Relaxed surfaces of AuGeSiP3 (Cc)

Miller indices refer to the conventional cell with roughly a = 6.6 Å, b = 11.5 Å, c = 6.6 Å, beta = 108.8°. A slab's termination, or an adsorbate's site, needn't be the most stable one. Unless it was free, the lattice is the bulk crystal's, which may come from another functional.

A (11-1) slab (6 Au, 6 Ge, 18 P and 6 Si atoms), relaxed in r2SCAN+rVV10 with the first 12 atoms held:
36
Lattice="6.6046 0 0 2.2118 7.3313 0 0 0 27.6084" pbc="T T F"
Ge 3.661 0.948 11.975
Au 4.606 4.601 12.017
P 2.358 5.248 12.482
P 1.451 1.523 12.579
Si 1.369 3.55 13.703
Si 2.49 7.211 13.711
P 4.757 0.572 14.039
P 5.888 4.21 14.026
Ge 4.748 2.626 15.206
Au 5.899 6.218 15.348
P 2.508 3.257 15.633
P 3.598 6.907 15.6
Ge 7.179 4.773 7.172
P 3.147 1.058 7.392
P 4.795 4.603 7.639
Au 5.259 0.047 7.728
Si 4.724 6.605 8.715
Si 3.602 2.91 8.789
P 1.439 3.592 9.16
P 2.615 7.133 9.241
Au 6.948 1.857 10.445
Ge 7.991 5.563 10.382
P 4.665 2.587 10.738
P 5.753 6.262 10.754
Ge 2.53 5.294 16.832
Au 1.611 1.496 17.042
P 5.822 2.313 17.244
P 6.937 5.912 17.5
Si 4.906 0.673 18.564
Si 5.827 4.148 18.619
P 3.696 5.088 18.894
P 2.984 1.612 19.126
Ge 1.374 0.082 19.214
Au 2.037 3.749 19.921
P 6.174 0.941 20.421
P 6.453 3.187 20.591

A (010) slab (4 Au, 4 Ge, 12 P and 4 Si atoms), relaxed in r2SCAN+rVV10:
24
Lattice="6.5916 0 0 -2.1592 6.2445 0 0 0 23.7906" pbc="T T F"
P 3.188 2.384 7.142
P -1.081 5.616 7.111
Au 5.288 3.336 7.708
Ge 2.984 0.28 7.95
P 2.451 5.303 8.924
Si -2.047 6.187 8.998
Si 2.334 3.027 9.068
P 0.152 2.245 9.192
Au 3.336 0.065 10.684
P -1.062 5.422 10.894
P 3.253 2.426 11.028
Ge 5.462 3.062 11.006
P 2.174 5.548 12.763
Ge 4.382 6.185 12.784
P 0.017 2.299 12.897
Au 2.256 3.187 13.107
P -0.928 5.367 14.598
Si 1.255 6.15 14.722
Si -0.968 3.064 14.792
P 3.531 2.181 14.866
Ge 1.904 3.402 15.841
Au 6.368 0.214 16.082
P 2.108 5.506 16.648
P -0.002 2.493 16.68

A (101) slab (12 Au, 12 Ge, 36 P and 12 Si atoms), relaxed in r2SCAN+rVV10 with the first 24 atoms held:
72
Lattice="10.7503 0 0 0 11.4469 0 0 0 23.8845" pbc="T T F"
Ge 0.099 6.662 10.939
Ge 5.475 10.509 10.939
P 4.099 0.987 10.985
P 9.499 1.01 11.005
Si 5.346 2.87 11.031
Si 10.721 2.853 11.031
P 4.124 4.713 11.005
P 9.474 4.737 10.985
Au 5.373 6.78 10.997
P 9.333 8.471 11.031
P 3.958 8.7 11.031
Au 10.748 10.39 10.997
Ge 8.167 0.938 12.853
Au 2.69 1.057 12.912
P 6.651 2.747 12.945
P 1.275 2.976 12.945
Au 8.066 4.667 12.912
Ge 2.792 4.785 12.853
P 1.416 6.71 12.9
P 6.816 6.734 12.919
Si 2.663 8.594 12.946
Si 8.038 8.577 12.946
P 1.441 10.437 12.919
P 6.791 10.46 12.9
P 9.586 0.87 6.557
P 4.211 4.853 6.557
P 3.906 1.279 7.066
P 9.281 4.445 7.066
P 3.851 8.565 7.163
P 9.226 8.606 7.163
Au 10.348 6.531 7.585
Ge 5.039 6.674 7.642
Ge 10.414 10.496 7.642
Au 4.973 10.639 7.585
Si 10.168 2.545 7.87
Si 4.793 3.178 7.87
Au 8.467 0.956 8.835
Au 3.092 4.768 8.835
Ge 2.737 0.961 9
Ge 8.112 4.762 9
P 1.5 6.673 9.041
P 6.875 10.498 9.041
P 6.824 6.725 9.089
Si 2.727 8.567 9.079
Si 8.102 8.603 9.079
P 1.449 10.446 9.089
P 1.257 2.823 9.174
P 6.632 2.9 9.174
Ge 5.363 6.637 14.72
Ge 10.738 10.534 14.72
P 4.37 0.857 14.843
P 9.418 1.041 14.827
P 4.043 4.683 14.827
P 9.745 4.867 14.843
P 3.959 8.53 14.775
P 9.334 8.64 14.775
Si 0.032 2.873 14.869
Si 5.408 2.85 14.869
Au 0.416 6.861 15.137
Au 5.791 10.31 15.137
Ge 2.396 0.894 15.879
Ge 7.772 4.829 15.879
Si 2.158 8.336 16.161
Si 7.533 8.835 16.161
Au 7.69 0.918 16.479
Au 2.315 4.806 16.479
P 1.225 2.667 16.716
P 6.601 3.056 16.716
P 6.669 6.759 16.651
P 1.294 10.412 16.651
P 1.438 6.787 17.474
P 6.813 10.383 17.474

A (021) slab (6 Au, 6 Ge, 18 P and 6 Si atoms), relaxed in r2SCAN+rVV10 with the first 14 atoms held:
36
Lattice="6.5916 0 0 1.1366 8.4706 0 0 0 26.5514" pbc="T T F"
Au 6.602 0.722 11.003
P 3.398 3.58 11.329
Si 5.564 4.246 11.796
P 2.168 7.265 12.04
Ge 4.326 7.853 12.481
P 6.543 2.462 12.661
Ge 2.11 2.952 13.208
P 5.614 6.036 13.27
Si 1.189 6.56 13.893
P 3.257 1.09 14.112
Au 5.522 1.596 14.67
P 2.177 4.725 14.767
Au 4.442 5.325 15.222
P 1.238 8.183 15.549
P 6.505 8.327 7.48
P 4.602 1.957 7.777
Ge 6.604 3.449 7.858
P 3.039 6.444 8.316
Si 1.828 8.251 8.694
Ge 5.195 6.948 9.009
P 1.259 1.843 9.19
Si 3.454 1.926 9.734
P 6.374 4.971 9.783
Au 2.113 5.377 10.376
P 4.307 0.101 10.662
Si 2.262 0.34 15.969
P 5.569 3.476 16.237
Ge 1.138 4.073 16.794
P 4.532 7.111 16.833
P 2.436 2.146 17.383
Ge 6.693 7.456 17.545
Si 4.672 2.15 17.672
Au 2.937 6.393 18.314
P 0.834 5.492 18.638
Au 0.875 1.316 18.835
P 5.282 0.663 19.201
